Relaxed crystal structures

Al2SiTe (I-42d), relaxed in r2SCAN+rVV10:
{"group": "I-42d", "cell": {"a": 5.941, "c": 11.883}, "sites": [["Al", "8d", 0.2047, 0.25, 0.125], ["Si", "4a", 0, 0, 0], ["Te", "4b", 0, 0, 0.5]]}

BeAl2SiN4 (I-42m), relaxed in r2SCAN+rVV10:
{"group": "I-42m", "cell": {"a": 4.215, "c": 8.438}, "sites": [["Be", "2a", 0, 0, 0], ["Al", "4d", 0, 0.5, 0.25], ["Si", "2b", 0, 0, 0.5], ["N", "8i", 0.2437, 0.2437, 0.3831]]}

BeAl2SiN4 (Pc), relaxed in r2SCAN+rVV10:
{"group": "Pn", "cell": {"a": 5.979, "b": 5.175, "c": 4.817, "beta": 90.06}, "sites": [["Al", "2a", 0.25, 0.3389, 0], ["Be", "2a", 0.7505, 0.3278, 0.0044], ["Si", "2a", 0.0007, 0.8289, 0.0042], ["Al", "2a", 0.5014, 0.8377, 0.0002], ["N", "2a", 0.2629, 0.3392, 0.3927], ["N", "2a", 0.7387, 0.3219, 0.3734], ["N", "2a", 0.0092, 0.8217, 0.3673], ["N", "2a", 0.4933, 0.8483, 0.3935]]}

AlSiS (R-3m), relaxed in r2SCAN+rVV10:
{"group": "R-3m", "cell": {"a": 3.698, "c": 32.563}, "sites": [["Al", "6c", 0, 0, 0.2544], ["Si", "6c", 0, 0, 0.1799], ["S", "6c", 0, 0, 0.3828]]}

Al4SiC4 (P63mc), relaxed in r2SCAN+rVV10:
{"group": "P6_3mc", "cell": {"a": 3.273, "c": 21.668}, "sites": [["Al", "2a", 0, 0, 0], ["Al", "2b", "1/3", "2/3", 0.0849], ["Al", "2b", "1/3", "2/3", 0.3035], ["Al", "2b", "1/3", "2/3", 0.8955], ["Si", "2a", 0, 0, 0.1858], ["C", "2a", 0, 0, 0.1], ["C", "2a", 0, 0, 0.3488], ["C", "2b", "1/3", "2/3", 0.2132], ["C", "2b", "1/3", "2/3", 0.9836]]}

Al4GeC4 (P63mc), relaxed in r2SCAN+rVV10:
{"group": "P6_3mc", "cell": {"a": 3.305, "c": 21.982}, "sites": [["Al", "2a", 0, 0, 0], ["Al", "2b", "1/3", "2/3", 0.0833], ["Al", "2b", "1/3", "2/3", 0.3069], ["Al", "2b", "1/3", "2/3", 0.8973], ["Ge", "2a", 0, 0, 0.1883], ["C", "2a", 0, 0, 0.0985], ["C", "2a", 0, 0, 0.3514], ["C", "2b", "1/3", "2/3", 0.2183], ["C", "2b", "1/3", "2/3", 0.9842]]}

GeC (P63mc), relaxed in r2SCAN+rVV10:
{"group": "P6_3mc", "cell": {"a": 3.214, "c": 5.292}, "sites": [["Ge", "2b", "1/3", "2/3", 0], ["C", "2b", "1/3", "2/3", 0.3746]]}

Al4SiC4 (P63mc), relaxed in r2SCANh:
{"group": "P6_3mc", "cell": {"a": 3.27, "c": 21.645}, "sites": [["Al", "2a", 0, 0, 0], ["Al", "2b", "1/3", "2/3", 0.0849], ["Al", "2b", "1/3", "2/3", 0.3035], ["Al", "2b", "1/3", "2/3", 0.8955], ["Si", "2a", 0, 0, 0.1858], ["C", "2a", 0, 0, 0.1], ["C", "2a", 0, 0, 0.3488], ["C", "2b", "1/3", "2/3", 0.2131], ["C", "2b", "1/3", "2/3", 0.9835]]}

Al4SiC4 (Pnma), relaxed in r2SCAN+rVV10:
{"group": "Pnma", "cell": {"a": 21.63, "b": 3.26, "c": 5.684}, "sites": [["Al", "4c", 0.0445, 0.25, 0.0886], ["Al", "4c", 0.1565, 0.25, 0.754], ["Al", "4c", 0.2568, 0.25, 0.0815], ["Al", "4c", 0.4523, 0.25, 0.079], ["Si", "4c", 0.3412, 0.25, 0.7487], ["C", "4c", 0.0013, 0.25, 0.7485], ["C", "4c", 0.1337, 0.25, 0.0961], ["C", "4c", 0.2534, 0.25, 0.7479], ["C", "4c", 0.3628, 0.25, 0.0701]]}

MgAl2SiN4 (I-42m), relaxed in r2SCAN+rVV10:
{"group": "I-42m", "cell": {"a": 4.461, "c": 8.404}, "sites": [["Mg", "2a", 0, 0, 0], ["Al", "4d", 0, 0.5, 0.25], ["Si", "2b", 0, 0, 0.5], ["N", "8i", 0.2212, 0.2212, 0.3737]]}

MgAl2SiN4 (Pmn21), relaxed in r2SCAN+rVV10:
{"group": "Pmn2_1", "cell": {"a": 6.318, "b": 5.324, "c": 4.976}, "sites": [["Al", "4b", 0.2514, 0.3324, 0], ["Mg", "2a", 0, 0.8384, -0.0097], ["Si", "2a", 0, 0.1788, 0.5031], ["N", "4b", 0.2218, 0.3344, 0.3783], ["N", "2a", 0, 0.8575, 0.4162], ["N", "2a", 0, 0.2031, 0.8538]]}

AlSiCN (P3m1), relaxed in r2SCAN+rVV10:
{"group": "P3m1", "cell": {"a": 3.088, "c": 5.017}, "sites": [["Al", "1a", 0, 0, 0], ["Si", "1b", "1/3", "2/3", 0.4895], ["C", "1a", 0, 0, 0.6012], ["N", "1b", "1/3", "2/3", 0.1293]]}

AlSiCN (Pmn21), relaxed in r2SCAN+rVV10:
{"group": "Pmn2_1", "cell": {"a": 3.084, "b": 5.341, "c": 5.032}, "sites": [["Al", "2a", 0, 0.0834, 0], ["N", "2a", 0, 0.0937, 0.3827], ["Si", "2a", 0, 0.4177, 0.4873], ["C", "2a", 0, 0.4285, 0.8583]]}
